Relaxed structures: Fm-3m AgCl(100) on P63/mmc WSe2(0001)

3 cells of AgCl(100) on 5 of WSe2(0001), with [001] along [1-100]; the film is strained by +3.9% and −0.1% in the plane and −1.5% along its normal. The learned potential PET-MAD placed the film on the substrate, for up to three pairs of terminations. DFT then relaxed up to 6 Å on each side of the interface, with the rest of the substrate held and the rest of the film rigid, and the same atoms of each slab alone.

The interface (24 Ag, 24 Cl, 40 Se and 20 W atoms), relaxed in r2SCAN+rVV10:
108
Lattice="0 5.7146 0 -8.2483 -2.8573 0 0 0 60.48" pbc="T T F"
Se -6.592 -1.912 7.65
Se -8.242 0.946 7.65
Se -4.942 0.946 7.65
Se -1.643 0.946 7.65
Se -3.293 3.803 7.65
W -8.245 -0.959 9.314
W -4.945 -0.959 9.314
W -6.595 1.898 9.314
W -3.296 1.898 9.314
W -1.646 4.755 9.314
Se -6.595 -1.912 10.974
Se -8.245 0.945 10.974
Se -4.945 0.945 10.974
Se -1.646 0.945 10.974
Se -3.296 3.802 10.974
Se -4.949 -0.952 14.29
Se -6.599 1.905 14.29
Se -3.299 1.905 14.29
Se 0 1.905 14.29
Se -1.65 4.762 14.29
W -6.599 -1.905 15.956
W -4.949 0.952 15.956
W -1.65 0.952 15.956
W -3.299 3.81 15.956
W 0 3.81 15.956
Se -4.949 -0.952 17.623
Se -6.599 1.905 17.623
Se -3.299 1.905 17.623
Se 0 1.905 17.623
Se -1.65 4.762 17.623
Se -6.599 -1.905 20.832
Se -4.949 0.952 20.832
Se -1.65 0.952 20.832
Se -3.299 3.81 20.832
Se 0 3.81 20.832
W -4.949 -0.952 22.498
W -6.599 1.905 22.498
W -3.299 1.905 22.498
W 0 1.905 22.498
W -1.65 4.762 22.498
Se -6.599 -1.905 24.164
Se -4.949 0.952 24.164
Se -1.65 0.952 24.164
Se -3.299 3.81 24.164
Se 0 3.81 24.164
Se -4.958 -0.932 27.43
Se -6.608 1.916 27.432
Se -3.304 1.926 27.43
Se -0.005 1.913 27.434
Se -1.652 4.778 27.43
W -6.601 -1.895 29.101
W -4.955 0.974 29.096
W -1.658 0.966 29.099
W -3.305 3.836 29.093
W -0.008 3.817 29.1
Se -4.956 -0.923 30.762
Se -6.61 1.907 30.764
Se -3.305 1.943 30.762
Se -0.004 1.897 30.766
Se -1.652 4.777 30.762
Ag -5.75 0.437 33.732
Ag -0.249 0.536 33.706
Ag -2.986 3.219 33.737
Cl -3.007 0.363 33.781
Cl -5.738 3.301 33.802
Cl -0.241 3.409 33.81
Cl -0.253 0.519 36.448
Ag -2.995 0.418 36.46
Cl -5.741 0.467 36.463
Ag -5.752 3.324 36.469
Cl -2.999 3.287 36.46
Ag -0.246 3.386 36.475
Ag -5.749 0.477 39.156
Cl -3 0.477 39.156
Ag -0.25 0.477 39.156
Cl -5.749 3.334 39.156
Ag -3 3.334 39.156
Cl -0.25 3.334 39.156
Cl -5.749 0.477 41.866
Ag -3 0.477 41.866
Cl -0.25 0.477 41.866
Ag -5.749 3.334 41.866
Cl -3 3.334 41.866
Ag -0.25 3.334 41.866
Ag -5.749 0.477 44.576
Cl -3 0.477 44.576
Ag -0.25 0.477 44.576
Cl -5.749 3.334 44.576
Ag -3 3.334 44.576
Cl -0.25 3.334 44.576
Cl -5.749 0.477 47.286
Ag -3 0.477 47.286
Cl -0.25 0.477 47.286
Ag -5.749 3.334 47.286
Cl -3 3.334 47.286
Ag -0.25 3.334 47.286
Cl -2.983 0.489 49.961
Cl -5.732 3.347 49.961
Cl -0.234 3.347 49.961
Ag -5.732 0.488 50.082
Ag -0.234 0.488 50.082
Ag -2.983 3.346 50.082
Ag -2.991 0.486 52.629
Ag -5.741 3.343 52.629
Ag -0.242 3.343 52.629
Cl -5.742 0.491 52.824
Cl -0.243 0.491 52.824
Cl -2.993 3.348 52.824

The strained slab of Fm-3m AgCl(100) alone (24 Ag and 24 Cl atoms), relaxed in r2SCAN+rVV10:
48
Lattice="0 5.7146 0 -8.2483 -2.8573 0 0 0 33.6" pbc="T T F"
Cl -8.205 -0.05 7.25
Cl -2.702 -0.057 7.239
Cl -5.458 2.802 7.24
Ag -5.402 -0.267 7.569
Ag -8.154 2.608 7.553
Ag -2.655 2.588 7.567
Ag -3.004 0.501 9.922
Ag -5.757 3.367 9.924
Ag -0.256 3.364 9.927
Cl -5.747 0.508 10.078
Cl -0.252 0.501 10.077
Cl -3.003 3.36 10.077
Ag -5.761 0.491 12.731
Cl -3.012 0.491 12.731
Ag -0.263 0.491 12.731
Cl -5.761 3.348 12.731
Ag -3.012 3.348 12.731
Cl -0.263 3.348 12.731
Cl -5.761 0.491 15.441
Ag -3.012 0.491 15.441
Cl -0.263 0.491 15.441
Ag -5.761 3.348 15.441
Cl -3.012 3.348 15.441
Ag -0.263 3.348 15.441
Ag -5.761 0.491 18.151
Cl -3.012 0.491 18.151
Ag -0.263 0.491 18.151
Cl -5.761 3.348 18.151
Ag -3.012 3.348 18.151
Cl -0.263 3.348 18.151
Cl -5.761 0.491 20.861
Ag -3.012 0.491 20.861
Cl -0.263 0.491 20.861
Ag -5.761 3.348 20.861
Cl -3.012 3.348 20.861
Ag -0.263 3.348 20.861
Cl -2.995 0.504 23.536
Cl -5.745 3.361 23.536
Cl -0.246 3.361 23.536
Ag -5.745 0.503 23.657
Ag -0.246 0.503 23.657
Ag -2.995 3.36 23.657
Ag -3.004 0.5 26.205
Ag -5.753 3.357 26.205
Ag -0.254 3.357 26.205
Cl -5.754 0.505 26.4
Cl -0.256 0.505 26.4
Cl -3.005 3.363 26.4
